Relaxed structures: Pnma Pd3B(010) on Pnma Sr2Sn(100)

2 cells of Pd3B(010) on 1 of Sr2Sn(100), with [100] along [010]; the film is strained by +3.9% and −2.2% in the plane and −0.8% along its normal. The learned potential PET-MAD placed the film on the substrate, for up to three pairs of terminations. DFT then relaxed up to 6 Å on each side of the interface, with the rest of the substrate held and the rest of the film rigid, and the same atoms of each slab alone.

The interface (16 B, 48 Pd, 12 Sn and 24 Sr atoms), relaxed in r2SCAN+rVV10:
100
Lattice="5.3505 0 0 0 10.0776 0 0 0 53.76" pbc="T T F"
Sr 1.34 8.2 7.403
Sr 1.336 4.123 7.885
Sn 4.017 6.237 8.671
Sn 1.341 1.127 9.121
Sr 4.016 9.497 9.839
Sr 4.018 3.242 10.811
Sr 1.345 6.861 11.265
Sr 1.338 0.743 12.43
Sn 1.338 3.962 13.227
Sn 4.013 9 13.208
Sr 4.013 5.782 14.005
Sr 4.013 1.824 15.136
Sr 1.338 8.253 15.493
Sr 1.338 4.296 16.624
Sn 1.338 1.077 17.422
Sn 4.013 6.116 17.402
Sr 4.013 9.335 18.2
Sr 4.013 3.214 19.33
Sr 1.338 6.863 19.688
Sr 1.338 0.743 20.818
Sn 1.338 3.962 21.616
Sn 4.013 9 21.596
Sr 4.013 5.782 22.394
Sr 4.013 1.824 23.524
Sr 1.338 8.253 23.882
Sr 1.338 4.296 25.012
Sn 1.338 1.077 25.81
Sn 4.013 6.116 25.79
Sr 4.013 9.331 26.539
Sr 3.997 3.22 27.709
Sr 1.271 6.784 28.17
Sr 1.383 0.52 29.266
Sn 4.065 8.877 29.787
Sn 1.267 3.853 30.079
Sr 3.745 6.02 31.062
Sr 4.155 1.736 31.263
Pd 2.676 8.779 32.257
Pd 5.333 9.136 32.265
Pd 2.549 3.63 32.598
Pd 5.338 4.199 32.599
Pd 1.908 0.941 33.738
B 1.195 8.069 33.709
B 3.858 9.897 33.692
Pd 1.929 6.083 33.791
Pd 4.629 6.926 33.846
B 3.793 4.956 33.945
Pd 4.569 1.878 34.003
B 1.128 2.874 34.065
Pd 2.737 8.619 35.044
Pd 0.066 9.366 35.05
Pd 2.741 3.571 35.243
Pd 0.061 4.374 35.233
Pd 3.439 6.107 36.231
Pd 0.779 6.892 36.245
Pd 3.426 0.969 36.261
Pd 0.788 1.793 36.251
B 5.004 0.453 37.58
B 2.335 2.402 37.583
Pd 4.204 3.454 37.581
Pd 1.526 4.415 37.583
B 5.004 5.491 37.58
B 2.335 7.441 37.583
Pd 4.204 8.493 37.581
Pd 1.526 9.454 37.583
Pd 3.458 1.021 38.935
Pd 0.79 1.777 38.938
Pd 3.458 6.06 38.935
Pd 0.79 6.816 38.938
Pd 2.718 3.542 40.001
Pd 0.049 4.298 40.003
Pd 2.718 8.581 40.001
Pd 0.049 9.336 40.003
Pd 1.98 0.908 41.355
Pd 4.654 1.866 41.355
B 1.174 2.921 41.356
B 3.852 4.867 41.356
Pd 1.98 5.947 41.355
Pd 4.654 6.905 41.355
B 1.174 7.96 41.356
B 3.852 9.906 41.356
Pd 2.717 3.524 42.719
Pd 0.044 4.276 42.72
Pd 2.717 8.563 42.719
Pd 0.044 9.315 42.72
Pd 3.458 0.999 43.711
Pd 0.783 1.76 43.711
Pd 3.458 6.038 43.711
Pd 0.783 6.799 43.711
B 5.031 0.414 45.054
B 2.357 2.345 45.053
B 5.031 5.453 45.054
B 2.357 7.383 45.053
Pd 4.197 3.458 45.177
Pd 1.521 4.339 45.179
Pd 4.197 8.497 45.177
Pd 1.521 9.378 45.179
Pd 3.449 1.001 46.357
Pd 0.774 1.759 46.357
Pd 3.449 6.04 46.357
Pd 0.774 6.798 46.357

The strained slab of Pnma Pd3B(010) alone (16 B and 48 Pd atoms), relaxed in r2SCAN+rVV10:
64
Lattice="5.3505 0 0 0 10.0776 0 0 0 26.88" pbc="T T F"
Pd 2.681 3.546 6.544
Pd 0.006 4.297 6.544
Pd 2.681 8.585 6.544
Pd 0.006 9.336 6.544
Pd 1.934 0.951 7.757
Pd 4.609 1.855 7.76
B 1.114 2.946 7.846
B 3.789 4.899 7.844
Pd 1.934 5.989 7.757
Pd 4.609 6.894 7.76
B 1.114 7.984 7.846
B 3.789 9.938 7.844
Pd 2.691 3.54 9.188
Pd 0.015 4.307 9.189
Pd 2.691 8.578 9.188
Pd 0.015 9.346 9.189
Pd 3.42 1.019 10.204
Pd 0.747 1.788 10.206
Pd 3.42 6.058 10.204
Pd 0.747 6.827 10.206
B 4.983 0.435 11.553
B 2.314 2.384 11.555
Pd 4.183 3.437 11.554
Pd 1.504 4.398 11.555
B 4.983 5.474 11.553
B 2.314 7.423 11.555
Pd 4.183 8.476 11.554
Pd 1.504 9.437 11.555
Pd 3.437 1.004 12.907
Pd 0.769 1.76 12.91
Pd 3.437 6.043 12.907
Pd 0.769 6.798 12.91
Pd 2.697 3.525 13.973
Pd 0.028 4.28 13.975
Pd 2.697 8.564 13.973
Pd 0.028 9.319 13.975
Pd 1.959 0.891 15.327
Pd 4.633 1.848 15.328
B 1.153 2.904 15.328
B 3.831 4.85 15.329
Pd 1.959 5.929 15.327
Pd 4.633 6.887 15.328
B 1.153 7.942 15.328
B 3.831 9.889 15.329
Pd 2.696 3.507 16.691
Pd 0.022 4.259 16.692
Pd 2.696 8.546 16.691
Pd 0.022 9.297 16.692
Pd 3.437 0.982 17.683
Pd 0.762 1.743 17.683
Pd 3.437 6.021 17.683
Pd 0.762 6.782 17.683
B 5.01 0.397 19.027
B 2.336 2.327 19.026
B 5.01 5.436 19.027
B 2.336 7.366 19.026
Pd 4.176 3.441 19.149
Pd 4.176 8.48 19.149
Pd 1.5 4.322 19.151
Pd 1.5 9.361 19.151
Pd 3.428 0.983 20.329
Pd 0.753 1.742 20.329
Pd 3.428 6.022 20.329
Pd 0.753 6.78 20.329
